Relaxed point defects in Ag2Te3O8 (P-1)

Each is one defect in a periodic cell, named by the atoms that it adds and removes. Nearby atoms may have rearranged, and its site needn't be the most stable one. Unless it was free, the lattice is the bulk crystal's, which may come from another functional.

Ag in place of one O atom (Ag11O39Te15, charge -3), loosely relaxed in r2SCAN:
65
Lattice="-7.7683 0.2041 6.0188 -0.7341 -6.895 -7.1978 1.6941 -10.6661 4.4134" pbc="T T T"
O -0.999 -6.453 -5.352
O -0.852 -12.261 -3.794
Ag -1.255 -8.143 -3.004
O -2.931 -6.627 -2.886
Te -0.669 -4.746 -2.741
O -2.26 -10.393 -2.527
O -2.829 -13.124 -2.058
Te -1.19 -11.998 -1.986
O 0.308 -10.66 -1.908
O -4.396 -4.755 -1.656
O -0.029 -13.448 -1.523
Ag -4.928 -10.142 -1.282
O -4.803 -7.464 -1.115
Te -8.421 -6.617 -1.114
Te -3.189 -6.293 -1.069
O -6.829 -5.447 -1.028
O -1.737 -5.023 -1.025
Ag -0.968 -15.569 -0.924
O -7.248 -8.154 -0.539
O -2.025 -7.743 -0.539
Te -3.831 -13.454 -0.336
O -1.592 -11.658 -0.189
O -2.948 -15.084 -0.098
O -1.388 -1.137 -0.136
Ag -2.696 -9.82 0.362
Te -5.805 -7.54 0.642
O -3.705 -5.928 0.7
O -5.035 -9.276 0.762
Te -0.447 -6.866 0.78
Ag -5.153 -4.164 0.95
O 0.425 -8.516 1.141
Ag 0.278 -3.713 1.08
O -4.942 -14.433 1.304
O 0.134 -13.805 1.47
Te -2.604 -1.38 1.533
Te -4.136 -16.111 1.654
O -7.155 -3.484 1.785
O -1.568 -2.869 1.934
O -7.081 -8.594 2.149
Ag -1.762 -13.084 2.188
Ag -6.758 -13.539 2.284
O -1.764 -8.121 2.273
O -3.272 -11.464 2.407
Te -6.342 -10.297 2.523
Te -0.761 -9.678 2.642
Ag -3.619 -7.384 3.133
O -3.766 -2.264 3.052
O -5.304 -5.923 3.272
O -4.958 -9.574 3.605
Te -3.094 -4.01 3.572
O 0.652 -9.053 3.857
O -5.226 -12.373 4.09
Ag -5.888 -1.967 4.07
Te -3.555 -11.097 4.222
O -1.822 -9.828 4.222
O -7.068 -3.985 4.521
O -2.179 -12.785 4.691
O -7.304 -6.739 4.984
Te -5.74 -5.591 5.094
O -4.487 -7.254 5.719
Te -6.154 -12.399 5.839
Ag -5.483 -9.345 6.32
O -4.583 -11.486 6.5
O -6.532 -5.597 7.153
O -5.513 -10.652 8.73

Te in place of one Ag atom (Ag9O40Te16, charge +1), loosely relaxed in r2SCAN:
65
Lattice="-7.7683 0.2041 6.0188 -0.7341 -6.895 -7.1978 1.6941 -10.6661 4.4134" pbc="T T T"
O -1.066 -6.538 -5.499
O -0.692 -12.229 -3.653
Ag -1.16 -8.169 -2.832
O -2.8 -6.538 -2.767
Te -0.724 -4.84 -2.627
O -2.295 -10.347 -2.4
O -2.601 -13.109 -1.926
Te -1.098 -11.86 -1.865
O 0.456 -10.663 -1.836
O -4.488 -4.734 -1.574
O 0.15 -13.356 -1.283
Ag -0.99 -15.564 -0.955
O -4.69 -7.461 -0.961
Te -3.252 -6.188 -0.991
O -1.766 -4.906 -0.932
O -7.262 -8.245 -0.689
O -1.967 -7.596 -0.383
Te -3.787 -13.251 -0.314
O -1.446 -11.49 -0.072
O -1.541 -1.228 -0.077
O -2.911 -14.897 0.002
Ag -3.086 -9.962 0.058
Te -5.943 -7.79 0.632
O -5.059 -9.436 0.842
Te -0.513 -7.02 0.788
O -3.506 -5.751 0.874
O 0.277 -8.715 0.995
Ag 0.087 -3.749 0.995
O -5.028 -14.331 1.185
Te -4.151 -15.978 1.534
O 0.21 -13.821 1.456
Te -5.189 -4.651 1.501
Te -2.573 -1.229 1.658
O -7.155 -3.586 1.874
O -1.724 -2.916 1.96
O -7.149 -8.817 2.093
Ag -6.888 -13.685 2.247
Ag -1.648 -13.073 2.331
O -1.703 -8.021 2.327
O -3.294 -11.628 2.527
Te -6.24 -10.452 2.487
Te -0.968 -9.761 2.553
O -5.337 -16.12 3.128
O -5.505 -5.872 3.113
Ag -3.626 -7.555 3.361
Te -2.905 -3.921 3.424
O -3.595 -2.156 3.387
O -4.848 -9.714 3.646
O 0.47 -9.211 3.738
Ag -5.626 -1.682 4.069
O -2.092 -9.864 4.203
Te -3.581 -11.157 4.304
O -5.079 -12.425 4.375
O -6.995 -4.016 4.527
O -2.329 -12.569 4.958
O -7.179 -6.697 5.048
O -4.248 -4.187 4.961
Te -5.713 -5.416 5.088
O -4.423 -6.898 5.532
Te -6.254 -12.542 5.98
O -3.905 -10.64 6.06
Ag -5.624 -9.241 6.157
O -6.001 -5.082 6.885
O -5.709 -10.954 8.566
Te -6.071 -10.5 10.333

Te in place of one Ag atom (Ag9O40Te16, charge +3), loosely relaxed in r2SCAN:
65
Lattice="-7.7683 0.2041 6.0188 -0.7341 -6.895 -7.1978 1.6941 -10.6661 4.4134" pbc="T T T"
O -1.372 -6.833 -5.495
O -0.727 -12.291 -3.584
Ag -1.146 -8.347 -2.618
O -2.544 -6.585 -2.588
Te -0.635 -5.072 -2.464
O -2.349 -10.456 -2.31
O -4.439 -4.795 -2.012
O 0.449 -10.636 -1.851
O -2.543 -13.207 -1.789
Te -1.065 -11.907 -1.792
Ag -1.139 -15.483 -1.2
O 0.223 -13.389 -1.248
Te -3.312 -6.028 -0.966
O -4.686 -7.328 -0.92
O -1.821 -4.721 -0.948
O 0.315 -6.779 -0.831
O -7.235 -8.238 -0.61
Te -3.836 -13.399 -0.272
O -3.144 -15.172 -0.164
O -1.544 -1.388 -0.155
O -1.354 -11.472 -0.003
O -2.267 -7.212 0.147
Ag -3.102 -10.06 0.19
O -4.119 -4.999 0.564
Te -5.914 -7.651 0.704
O -5.059 -9.318 0.852
O 0.168 -8.62 1.046
Te -0.532 -6.843 1.02
Ag 0.215 -3.741 1.073
O -5.113 -14.498 1.203
Te -4.242 -16.169 1.314
O 0.535 -13.995 1.303
O -6.637 -3.555 1.573
Te -2.341 -1.27 1.664
Ag -1.308 -12.885 2.149
O -1.51 -2.868 2.148
Ag -6.939 -13.678 2.174
O -7.1 -8.691 2.163
Te -6.263 -10.369 2.45
O -3.175 -11.624 2.496
Te -0.948 -9.686 2.548
O -1.646 -7.929 2.601
O -5.333 -16.251 3.239
Ag -3.677 -7.349 3.188
O -3.71 -2.334 3.341
O -5.456 -6.047 3.365
O -4.817 -9.673 3.583
Te -2.971 -4.019 3.576
O 0.525 -9.287 3.764
Ag -5.712 -1.894 4.113
O -5.095 -12.365 4.214
Te -3.579 -11.063 4.23
O -2.006 -9.957 4.283
Te -3.769 -14.282 4.379
O -6.932 -4.048 4.575
O -2.546 -12.826 4.889
Te -5.701 -5.526 5.122
O -4.183 -4.297 5.126
O -4.467 -7.02 5.669
Te -7.755 0.059 5.905
Te -6.155 -12.634 6.005
O -4.003 -10.708 5.998
Ag -5.791 -9.261 6.04
O -6.008 -5.189 6.935
O -5.671 -10.993 8.546

Te in place of one Ag atom (Ag9O40Te16, charge -1), loosely relaxed in r2SCAN:
65
Lattice="-7.7683 0.2041 6.0188 -0.7341 -6.895 -7.1978 1.6941 -10.6661 4.4134" pbc="T T T"
O -1.01 -6.585 -5.525
O -0.592 -12.219 -3.648
Ag -1.109 -8.189 -2.763
O -2.79 -6.646 -2.824
Te -0.636 -4.757 -2.598
O -2.256 -10.374 -2.432
O -2.465 -13.162 -1.892
Te -1.048 -11.842 -1.87
O 0.491 -10.61 -1.85
O -4.476 -4.807 -1.68
O 0.204 -13.314 -1.245
O -4.74 -7.485 -1.068
Te -3.272 -6.241 -1.078
O -1.812 -4.936 -0.999
Ag -0.845 -15.582 -0.892
O 0.315 -6.985 -0.896
O -7.311 -8.313 -0.73
Te -3.664 -13.39 -0.291
O -2.131 -7.67 -0.321
O -1.381 -11.421 -0.082
Ag -3.159 -10.001 -0.054
O -1.573 -1.239 -0.095
O -2.764 -15.011 0.082
Te -5.996 -7.717 0.573
Te -0.645 -7.006 0.773
O -3.562 -5.748 0.757
O -5.053 -9.337 0.859
O 0.187 -8.68 1.121
Ag 0.111 -3.819 1.067
O -4.947 -14.396 1.214
Te -5.112 -4.463 1.283
Te -4.139 -16.082 1.482
O 0.244 -13.742 1.493
Te -2.549 -1.273 1.713
O -1.753 -2.981 1.913
O -7.057 -3.412 2.006
Ag -6.884 -13.696 2.098
O -7.128 -8.772 2.087
Ag -1.636 -13.019 2.34
O -1.857 -8.032 2.412
Te -6.189 -10.392 2.482
O -5.641 -5.855 2.513
O -3.265 -11.56 2.591
Te -1.037 -9.714 2.617
O -5.328 -16.208 3.085
Ag -3.839 -7.296 3.235
O -3.545 -2.146 3.39
Te -3.002 -3.984 3.47
O -4.821 -9.636 3.657
O 0.463 -9.213 3.768
Ag -5.625 -1.869 4.209
Te 1.672 -10.75 4.272
O -2.078 -9.845 4.331
O -5.081 -12.339 4.398
Te -3.581 -11.086 4.369
O -7.049 -3.979 4.664
O -2.354 -12.515 5.019
O -4.198 -4.065 5.043
Te -5.689 -5.527 5.123
O -4.181 -7.181 5.679
Te -6.246 -12.436 6.03
O -3.985 -10.597 6.114
Ag -5.694 -9.084 6.131
O -5.993 -5.197 6.935
O -5.73 -10.982 8.525

Te in place of one Ag atom (Ag9O40Te16, charge -3), loosely relaxed in r2SCAN:
65
Lattice="-7.7683 0.2041 6.0188 -0.7341 -6.895 -7.1978 1.6941 -10.6661 4.4134" pbc="T T T"
O -1.107 -6.608 -5.554
O -0.631 -12.28 -3.626
Ag -1.128 -7.953 -2.902
Te -0.588 -4.552 -2.754
O -2.9 -6.567 -2.726
O -2.173 -10.318 -2.482
O -2.51 -13.105 -1.882
Te -1.038 -11.824 -1.857
O 0.503 -10.641 -1.829
O -4.556 -4.595 -1.674
O 0.186 -13.278 -1.194
O -1.611 -4.756 -1.079
O -4.777 -7.484 -1.034
Te -3.196 -6.094 -0.955
Ag -0.88 -15.614 -0.826
O -7.348 -8.3 -0.807
O -1.923 -7.756 -0.427
Te -3.706 -13.296 -0.261
Ag -3.191 -9.861 -0.158
O -1.581 -1.25 -0.165
O -1.441 -11.395 -0.09
O -2.778 -14.913 0.079
Te -5.911 -7.63 0.548
Te -0.506 -7.165 0.713
O -5.098 -9.324 0.879
Ag 0.079 -3.809 0.876
O 0.308 -8.843 1.033
O -5.002 -14.346 1.188
Te -4.126 -15.997 1.548
O 0.429 -13.39 1.545
Te -5.253 -4.794 1.583
Te -2.578 -1.346 1.613
O -4.318 -6.569 1.714
O -1.76 -3.028 1.832
O -6.994 -3.207 1.96
Ag -6.866 -13.692 2.212
O -7.174 -8.756 2.161
O -1.745 -8.182 2.287
Ag -1.643 -13.221 2.36
O -3.217 -11.576 2.478
Te -6.211 -10.335 2.451
Te -0.951 -9.86 2.557
O -6.643 -5.67 2.585
O -5.368 -16.144 3.106
O -3.582 -2.226 3.307
O -4.795 -9.678 3.636
Ag -3.461 -7.465 3.604
Te -2.946 -4.013 3.551
O 0.458 -9.243 3.746
O -2.064 -9.926 4.244
O -5.113 -12.334 4.267
Te -3.577 -11.174 4.261
Ag -5.564 -1.807 4.255
O -6.926 -3.921 4.55
O -2.355 -12.629 4.901
Te -5.685 -5.492 5.001
O -7.222 -6.845 5.097
O -4.013 -4.069 5.166
O -4.198 -7.152 5.716
Te -6.237 -12.271 6.013
O -3.896 -10.72 6.041
Ag -5.488 -9.104 6.172
O -5.969 -5.157 6.812
O -5.715 -10.888 8.483
Te -6.075 -10.566 10.28

Te in place of one Ag atom (Ag9O40Te16, charge +2, atomic moments summing to 0.7 μB), loosely relaxed in r2SCAN:
65
Lattice="-7.7683 0.2041 6.0188 -0.7341 -6.895 -7.1978 1.6941 -10.6661 4.4134" pbc="T T T"
O -1.081 -6.544 -5.483
O -0.728 -12.212 -3.653
Ag -1.135 -8.151 -2.829
O -2.808 -6.531 -2.783
Te -0.739 -4.889 -2.603
O -2.299 -10.327 -2.373
O -2.621 -13.084 -1.921
Te -1.085 -11.875 -1.851
O 0.458 -10.664 -1.836
O -4.505 -4.74 -1.54
O 0.155 -13.374 -1.299
Ag -1.025 -15.572 -0.961
O -4.687 -7.489 -0.979
Te -3.263 -6.204 -1.007
O -1.785 -4.916 -0.914
O -7.269 -8.246 -0.69
O -1.973 -7.593 -0.384
Te -3.801 -13.225 -0.297
O -1.436 -11.502 -0.063
O -1.53 -1.236 -0.07
O -2.924 -14.872 0.021
Ag -3.046 -9.947 0.115
Te -5.943 -7.802 0.608
Te -0.5 -7.027 0.784
O -5.046 -9.428 0.853
O -3.599 -5.776 0.861
O 0.289 -8.719 0.971
Ag 0.065 -3.743 1.011
O -5.047 -14.312 1.196
O 0.243 -13.861 1.434
Te -5.226 -4.661 1.45
Te -4.162 -15.952 1.538
Te -2.567 -1.212 1.64
O -7.159 -3.702 1.785
O -1.708 -2.882 2.023
O -7.115 -8.781 2.102
Ag -6.925 -13.665 2.209
Ag -1.603 -13.061 2.301
O -1.689 -8.021 2.325
O -3.273 -11.647 2.512
Te -6.235 -10.442 2.487
Te -0.959 -9.764 2.554
O -5.427 -5.775 3.087
O -5.323 -16.116 3.166
Ag -3.583 -7.577 3.433
O -3.674 -2.175 3.358
Te -2.877 -3.873 3.496
O -4.834 -9.735 3.641
O 0.472 -9.204 3.746
Ag -5.67 -1.63 4.011
O -2.086 -9.88 4.201
Te -3.57 -11.184 4.288
O -5.06 -12.47 4.35
O -6.995 -4.007 4.505
O -2.313 -12.594 4.949
O -7.169 -6.671 5.019
O -4.243 -4.159 5.002
Te -5.714 -5.381 5.103
O -4.437 -6.863 5.532
Te -6.222 -12.609 5.952
O -3.905 -10.676 6.048
Ag -5.623 -9.303 6.179
O -6.024 -5.062 6.896
O -5.713 -10.925 8.575
Te -6.07 -10.484 10.347

Te in place of one Ag atom (Ag9O40Te16, charge -2, atomic moments summing to 0.7 μB), loosely relaxed in r2SCAN:
65
Lattice="-7.7683 0.2041 6.0188 -0.7341 -6.895 -7.1978 1.6941 -10.6661 4.4134" pbc="T T T"
O -1.099 -6.604 -5.513
O -0.671 -12.259 -3.639
Ag -1.05 -7.956 -2.929
O -2.844 -6.582 -2.79
Te -0.606 -4.536 -2.686
O -2.166 -10.299 -2.45
O -2.535 -13.09 -1.89
Te -1.03 -11.85 -1.851
O 0.505 -10.651 -1.843
O -4.563 -4.641 -1.653
O 0.192 -13.303 -1.223
O -4.784 -7.585 -1.102
O -1.681 -4.702 -1.067
Te -3.195 -6.173 -1.017
Ag -0.885 -15.592 -0.822
O -7.365 -8.315 -0.771
O -1.905 -7.824 -0.458
Te -3.712 -13.294 -0.254
O -1.414 -11.423 -0.084
Ag -3.147 -9.915 -0.101
O -1.579 -1.234 -0.138
O -2.797 -14.915 0.088
Te -5.92 -7.753 0.473
Te -0.548 -7.176 0.714
O -5.091 -9.416 0.828
Ag 0.031 -3.846 0.927
O 0.316 -8.822 1.066
O -5.014 -14.339 1.22
O 0.402 -13.418 1.54
Te -5.205 -4.789 1.535
Te -4.152 -15.994 1.555
O -4.083 -6.356 1.641
Te -2.589 -1.29 1.629
O -6.996 -3.22 1.947
O -1.737 -2.952 1.912
O -7.168 -8.818 2.087
Ag -6.897 -13.672 2.183
O -1.766 -8.18 2.294
Ag -1.661 -13.227 2.382
Te -6.207 -10.39 2.446
O -3.198 -11.566 2.48
O -6.494 -5.681 2.516
Te -0.953 -9.846 2.579
O -5.337 -16.169 3.17
O -3.633 -2.184 3.31
Ag -3.537 -7.442 3.537
O -4.797 -9.677 3.609
Te -2.91 -3.915 3.607
O 0.451 -9.22 3.783
O -5.106 -12.334 4.248
Ag -5.647 -1.79 4.185
Te -3.573 -11.161 4.259
Te 1.674 -10.738 4.296
O -2.068 -9.91 4.263
O -6.941 -3.917 4.58
O -2.348 -12.61 4.911
Te -5.687 -5.505 5.046
O -7.237 -6.826 5.106
O -4.034 -4.037 5.166
O -4.223 -7.134 5.72
Te -6.22 -12.292 5.983
O -3.933 -10.726 6.036
Ag -5.514 -9.117 6.165
O -5.977 -5.149 6.846
O -5.719 -10.861 8.525

Te in place of one O atom (Ag10O39Te16, charge +2), loosely relaxed in r2SCAN:
65
Lattice="-7.7683 0.2041 6.0188 -0.7341 -6.895 -7.1978 1.6941 -10.6661 4.4134" pbc="T T T"
Te -0.768 -6.871 -7.094
O -1.241 -6.379 -5.345
O -0.916 -12.431 -3.742
Te -0.65 -4.785 -2.864
Ag -1.52 -8.219 -2.816
O -2.523 -10.638 -2.652
O -3.117 -6.79 -2.474
Te -1.311 -12.042 -1.941
O 0.193 -10.754 -1.887
O -2.782 -13.288 -1.849
O -4.502 -4.663 -1.503
O 0.018 -13.437 -1.408
O -1.708 -4.773 -1.138
Te -4.82 -9.474 -0.941
Te -3.174 -5.987 -0.795
Ag -1.235 -15.747 -0.736
O -5.573 -11.32 -0.743
O -7.445 -8.06 -0.345
O -4.615 -7.153 -0.265
O -1.801 -7.313 -0.152
Te -3.854 -13.305 -0.083
O -1.532 -11.648 -0.134
Ag -2.227 -9.562 -0.118
O -1.62 -1.191 0.04
Ag -0.041 -3.314 0.087
O -3.032 -15.023 0.156
Ag -5.435 -4.117 0.7
O 0.331 -8.819 0.899
O -3.341 -5.14 0.894
O -5.412 -9.073 0.955
Te -0.247 -7.037 0.969
Te -6.221 -7.268 1.252
O -5.048 -14.351 1.378
O 0.235 -13.736 1.357
Te -2.781 -1.493 1.62
Te -4.187 -16.027 1.705
O -7.297 -3.578 1.654
O -1.601 -3.107 1.792
Ag -6.906 -13.696 2.328
Ag -1.647 -13.087 2.27
O -3.367 -11.63 2.384
O -7.302 -8.594 2.43
O -1.519 -8.024 2.378
Te -6.476 -10.327 2.547
Te -0.915 -9.815 2.617
Te -2.618 -4.429 2.812
O -3.88 -3 2.812
O -5.278 -6.838 2.963
O -5.363 -16.052 3.329
O -5.007 -9.789 3.671
Ag -3.321 -7.692 3.717
O 0.424 -9.198 3.845
O -2.215 -9.895 4.13
Ag -5.828 -1.833 4.133
O -5.227 -12.459 4.177
Te -3.698 -11.233 4.157
O -6.91 -4.069 4.233
O -2.367 -12.683 4.694
Te -5.414 -5.634 4.732
O -7.004 -6.532 5.222
Te -6.409 -12.54 5.832
O -4.526 -7.044 5.922
O -3.904 -10.902 5.983
Ag -5.422 -9.332 6.363
O -5.742 -10.878 8.747

Te in place of one O atom (Ag10O39Te16, charge +4), loosely relaxed in r2SCAN:
65
Lattice="-7.7683 0.2041 6.0188 -0.7341 -6.895 -7.1978 1.6941 -10.6661 4.4134" pbc="T T T"
O -1.101 -6.715 -5.458
O -0.988 -12.269 -3.701
Te -0.704 -4.83 -2.89
Ag -1.536 -8.264 -2.756
O -2.599 -10.472 -2.601
O -3.035 -6.629 -2.586
Te -1.376 -11.873 -1.897
O -2.854 -13.118 -1.82
O 0.189 -10.64 -1.826
O -4.453 -4.6 -1.49
O -0.091 -13.326 -1.381
O -1.633 -4.811 -1.104
Te -5.453 -9.169 -0.972
Ag -1.077 -15.725 -0.909
Te -3.161 -5.996 -0.831
O -6.215 -10.911 -0.657
O -7.146 -8.317 -0.507
O -4.695 -7.123 -0.472
O -1.892 -7.473 -0.232
O -1.663 -11.429 -0.114
O -1.463 -1.381 -0.11
Te -3.853 -13.253 -0.025
O -2.923 -14.908 0.147
Ag -2.89 -9.696 0.428
Ag -0.029 -3.8 0.373
Ag -5.42 -4.15 0.725
O 0.348 -8.861 0.948
Te -0.392 -7.136 0.939
O -3.348 -5.283 0.912
O -5.152 -8.989 1.023
O 0.226 -13.763 1.329
O -4.981 -14.309 1.449
Te -6.098 -7.215 1.472
O -7.395 -3.658 1.497
Te -2.645 -1.442 1.457
Te -4.066 -15.972 1.673
O -1.628 -3.116 1.806
Ag -1.661 -13.085 2.229
Ag -6.949 -13.675 2.357
O -3.348 -11.519 2.364
O -1.592 -8.171 2.363
O -7.186 -8.54 2.481
Te -0.839 -9.919 2.577
Te -6.419 -10.324 2.669
O -3.914 -2.875 2.818
Te -2.68 -4.32 2.909
O -5.16 -6.764 3.08
O -5.295 -16.177 3.266
Ag -5.701 -1.78 3.541
O -4.942 -9.741 3.762
O 0.561 -9.34 3.773
Ag -3.193 -7.812 3.996
O -5.239 -12.399 4.137
O -6.876 -4.134 4.069
Te -3.649 -11.242 4.178
O -2.053 -10.013 4.199
O -2.328 -12.711 4.636
Te -5.507 -5.563 4.802
O -7.059 -6.543 5.214
Te -6.427 -12.577 5.822
O -3.855 -10.924 6.011
O -4.566 -6.96 6.018
Te -7.661 0.075 5.976
Ag -5.371 -9.287 6.359
O -5.57 -11.078 8.634

Te in place of one O atom (Ag10O39Te16, charge +6), loosely relaxed in r2SCAN:
65
Lattice="-7.7683 0.2041 6.0188 -0.7341 -6.895 -7.1978 1.6941 -10.6661 4.4134" pbc="T T T"
O -1.116 -6.744 -5.434
O -0.914 -12.439 -3.811
Te -0.662 -4.911 -2.859
O -2.817 -6.748 -2.8
O -2.566 -10.64 -2.552
Ag -1.055 -8.298 -2.646
Te -1.269 -12.051 -2.023
O 0.191 -10.619 -2.023
O -2.764 -13.301 -1.92
O -4.41 -4.742 -1.636
O 0.079 -13.448 -1.488
Te -5.45 -9.261 -1.305
Te -8.423 -6.713 -1.223
Ag -1.128 -15.568 -1.101
O -4.862 -7.312 -1.066
Te -3.179 -6.207 -1.069
O -1.705 -4.978 -1.069
O -7.03 -8.312 -0.41
O -2.02 -7.719 -0.364
Te -3.755 -13.249 -0.154
O -1.494 -11.659 -0.212
O -1.501 -1.278 -0.077
O -2.98 -14.969 0.062
Ag -2.821 -10.001 0.232
Ag -0.37 -3.511 0.263
Ag -5.336 -4.117 0.612
O -4.889 -9.1 0.66
O -3.737 -5.922 0.728
O 0.171 -8.918 1.039
Te -5.739 -7.308 0.982
Te -0.703 -7.26 0.99
O 0.148 -13.927 1.31
O -4.93 -14.224 1.41
Te -4.127 -15.934 1.538
Te -2.522 -1.109 1.571
O -7.2 -3.609 1.75
O -1.66 -2.826 2.002
Ag -6.886 -13.592 2.127
Ag -1.691 -13.188 2.326
O -6.708 -8.425 2.403
O -1.834 -8.309 2.352
O -3.186 -11.518 2.539
Te -6.253 -10.29 2.624
Te -0.943 -10.009 2.649
Te -2.775 -4.111 2.992
O -5.285 -16.141 3.274
O -3.919 -2.703 3.373
Ag -3.553 -7.562 3.549
O -4.846 -5.65 3.531
Ag -5.757 -1.629 3.482
O -4.836 -9.736 3.795
O 0.523 -9.301 3.766
O -5.139 -12.427 4.267
Te -3.592 -11.238 4.346
O -1.993 -10.018 4.377
O -6.992 -4.173 4.424
O -2.31 -12.639 4.971
Te -5.786 -5.602 5.109
O -7.211 -6.776 5.235
Te -6.418 -12.628 5.857
O -4.6 -6.905 5.956
O -3.949 -10.79 6.134
Ag -5.595 -9.273 6.324
O -5.36 -4.334 6.458
O -5.622 -11.083 8.67

Te in place of one O atom (Ag10O39Te16, charge -2), loosely relaxed in r2SCAN:
65
Lattice="-7.7683 0.2041 6.0188 -0.7341 -6.895 -7.1978 1.6941 -10.6661 4.4134" pbc="T T T"
O -1.145 -7.001 -5.592
O -0.826 -12.269 -3.572
Te -3.034 -6.342 -3.447
Ag -1.204 -8.158 -2.727
O -2.33 -10.322 -2.485
Te -0.57 -4.795 -2.519
O -2.651 -13.014 -1.771
Te -1.148 -11.797 -1.786
O 0.39 -10.601 -1.828
Ag -1.268 -15.4 -1.323
O 0.04 -13.296 -1.187
O -7.11 -8.318 -0.787
O -1.35 -4.806 -0.761
O -4.613 -7.436 -0.709
Te -3.223 -5.928 -0.543
O -1.908 -7.521 -0.293
O -1.508 -1.497 -0.331
Te -3.965 -13.066 -0.154
Ag -3.192 -9.713 -0.076
O -1.518 -11.281 -0.039
O -3.012 -14.651 0.202
Te -5.998 -7.631 0.646
Te -0.404 -7.08 0.844
O -5.088 -9.266 1.032
O 0.294 -8.832 0.984
Ag -5.203 -4.311 1.041
Ag 0.209 -3.79 1
O -5.257 -14.172 1.191
O -3.428 -5.817 1.337
Te -2.555 -1.524 1.389
O 0.392 -13.727 1.532
Te -4.198 -15.759 1.651
O -7.144 -3.583 1.723
O -1.724 -3.171 1.829
Ag -7.025 -13.574 2.244
O -7.212 -8.735 2.15
Ag -1.65 -13.232 2.261
O -3.361 -11.573 2.378
O -1.683 -8.127 2.389
Te -6.263 -10.337 2.496
Te -1.001 -9.877 2.497
O -3.21 -14.907 2.969
O -3.824 -2.582 3.013
O -5.474 -16.191 3.216
Ag -3.691 -7.511 3.209
O -5.314 -5.91 3.336
Te -2.911 -4.171 3.457
O -4.865 -9.72 3.707
O 0.415 -9.396 3.737
Ag -5.518 -1.691 4.048
O -5.203 -12.424 4.208
Te -3.631 -11.283 4.197
O -2.097 -10.034 4.174
O -6.703 -3.888 4.546
O -2.402 -12.787 4.657
Te -5.622 -5.409 5.092
O -4.067 -4.216 5.106
O -7.12 -6.705 5.179
O -4.398 -6.905 5.683
Te -7.762 -0.013 5.831
Te -6.231 -12.569 5.987
O -3.896 -10.88 5.995
Ag -5.444 -9.222 6.231
O -5.862 -5.05 6.916
O -5.654 -11.008 8.471

Te in place of one O atom (Ag10O39Te16, charge -4), loosely relaxed in r2SCAN:
65
Lattice="-7.7683 0.2041 6.0188 -0.7341 -6.895 -7.1978 1.6941 -10.6661 4.4134" pbc="T T T"
O -1.172 -6.276 -5.56
O -0.841 -12.267 -3.766
O -3.755 -9.125 -3.279
Te -0.575 -4.967 -2.756
Ag -1.296 -8.234 -2.72
O -2.878 -6.127 -2.707
O -2.202 -10.576 -2.221
O -2.68 -13.241 -1.984
Te -1.07 -12.098 -1.904
O 0.46 -10.851 -1.885
Ag -5.811 -9.146 -1.853
O 0.055 -13.632 -1.585
O -4.863 -7.048 -1.059
Ag -1.234 -15.623 -1.019
Te -3.236 -5.807 -0.889
O -1.239 -4.879 -0.931
O -7.396 -8.035 -0.658
O -2.002 -7.585 -0.515
Te -3.824 -13.204 -0.327
O -1.389 -11.815 -0.082
O -2.97 -14.851 0.039
Ag -3.039 -9.906 0.044
O -1.618 -1.159 0.092
Ag 0.009 -3.484 0.629
Te -0.58 -7.047 0.677
O -5.065 -9.044 0.81
Te -5.694 -7.255 0.761
O 0.292 -8.729 0.923
O -5.101 -14.219 1.127
O -4.044 -6.398 1.28
O 0.301 -13.967 1.369
O -7.326 -3.938 1.442
Te -4.197 -15.824 1.62
Ag -5.002 -4.241 1.738
O -2.068 -3.151 1.761
Ag -1.609 -13.06 2.029
O -3.338 -11.504 2.013
Ag -6.961 -13.612 2.084
O -1.736 -8.079 2.122
Te -2.208 -1.205 2.095
Te -6.318 -10.302 2.441
O -7.12 -8.637 2.379
Te -0.907 -9.757 2.465
Te -5.373 -1.614 2.627
O -3.008 -14.97 2.812
O -5.476 -15.96 3.099
O -5.322 -6.14 3.348
Ag -3.575 -7.691 3.436
Te -2.818 -4.06 3.475
O -4.81 -9.868 3.575
O 0.339 -9.09 3.744
Te -3.454 -11.389 3.926
O -2.203 -9.78 3.94
O -5.199 -12.524 4.041
O -6.702 -4.056 4.188
Te 1.618 -10.627 4.31
Te -5.698 -5.545 5.042
O -7.194 -6.801 5.055
O -4.132 -4.359 5.107
Te -6.166 -12.78 5.745
O -4.485 -7 5.709
O -3.903 -10.625 5.897
Ag -5.677 -9.361 6.068
O -6.121 -5.007 6.769
O -6.024 -10.751 8.515
